Relaxed surfaces of Mn3Al22C14 (P2/c)

Miller indices refer to the conventional cell with roughly a = 48.6 Å, b = 3.3 Å, c = 5.8 Å, beta = 90.2°. A slab's termination, or an adsorbate's site, needn't be the most stable one. Unless it was free, the lattice is the bulk crystal's, which may come from another functional.

A (100) slab (44 Al, 28 C and 6 Mn atoms, net moment 17.6 μB), relaxed in r2SCAN:
78
Lattice="3.3281 0 0 0 5.8084 0 0 0 60.8766" pbc="T T F"
Al 2.496 0.325 7.223
Al 0.832 3.229 7.223
C 2.496 2.256 7.442
C 0.832 5.16 7.442
Al 2.496 2.26 9.381
Al 0.832 5.164 9.381
C 2.496 0.319 10.382
C 0.832 3.223 10.382
Al 0.832 1.282 11.373
Al 2.496 4.186 11.373
C 0.832 1.285 13.288
C 2.496 4.189 13.288
Al 2.496 0.311 13.624
Al 0.832 3.215 13.624
Al 0.831 1.286 15.448
Al 2.497 4.19 15.448
C 2.496 0.312 15.785
C 0.832 3.216 15.785
Al 2.488 0.315 17.7
Al 0.84 3.219 17.7
C 0.841 1.278 18.693
C 2.487 4.182 18.693
Al 2.522 2.241 19.688
Al 0.806 5.146 19.688
C 2.559 2.245 21.603
C 0.769 5.15 21.603
Al 0.902 1.268 21.943
Al 2.426 4.172 21.943
Al 2.597 2.257 23.77
Al 0.731 5.161 23.77
C 0.936 1.269 24.104
C 2.392 4.173 24.104
Al 1.398 1.138 26.02
Al 1.93 4.042 26.02
Mn 3.306 2.583 27.62
Mn 0.023 5.487 27.62
Al 1.659 1.129 29.045
Al 1.669 4.033 29.045
Mn 0 2.58 30.438
Mn 0 5.484 30.438
Al 1.659 1.126 31.831
Al 1.669 4.03 31.831
Mn 0.023 2.577 33.256
Mn 3.306 5.481 33.256
Al 1.398 1.117 34.857
Al 1.93 4.021 34.857
C 0.936 0.986 36.772
C 2.392 3.89 36.772
Al 0.731 2.902 37.107
Al 2.597 5.806 37.107
Al 0.902 0.987 38.934
Al 2.426 3.891 38.934
C 2.559 0.01 39.273
C 0.769 2.914 39.273
Al 2.522 0.013 41.189
Al 0.806 2.918 41.189
C 0.841 0.977 42.183
C 2.487 3.881 42.183
Al 2.488 1.94 43.177
Al 0.84 4.844 43.177
C 2.496 1.943 45.091
C 0.832 4.848 45.091
Al 0.831 0.969 45.428
Al 2.497 3.873 45.428
Al 2.496 1.944 47.252
Al 0.832 4.848 47.252
C 0.832 0.97 47.589
C 2.496 3.874 47.589
Al 0.832 0.973 49.503
Al 2.496 3.877 49.503
C 2.496 1.936 50.494
C 0.832 4.84 50.494
Al 0.832 2.899 51.496
Al 2.496 5.804 51.496
C 0.832 2.904 53.435
C 2.496 5.808 53.435
Al 2.496 1.93 53.654
Al 0.832 4.834 53.654
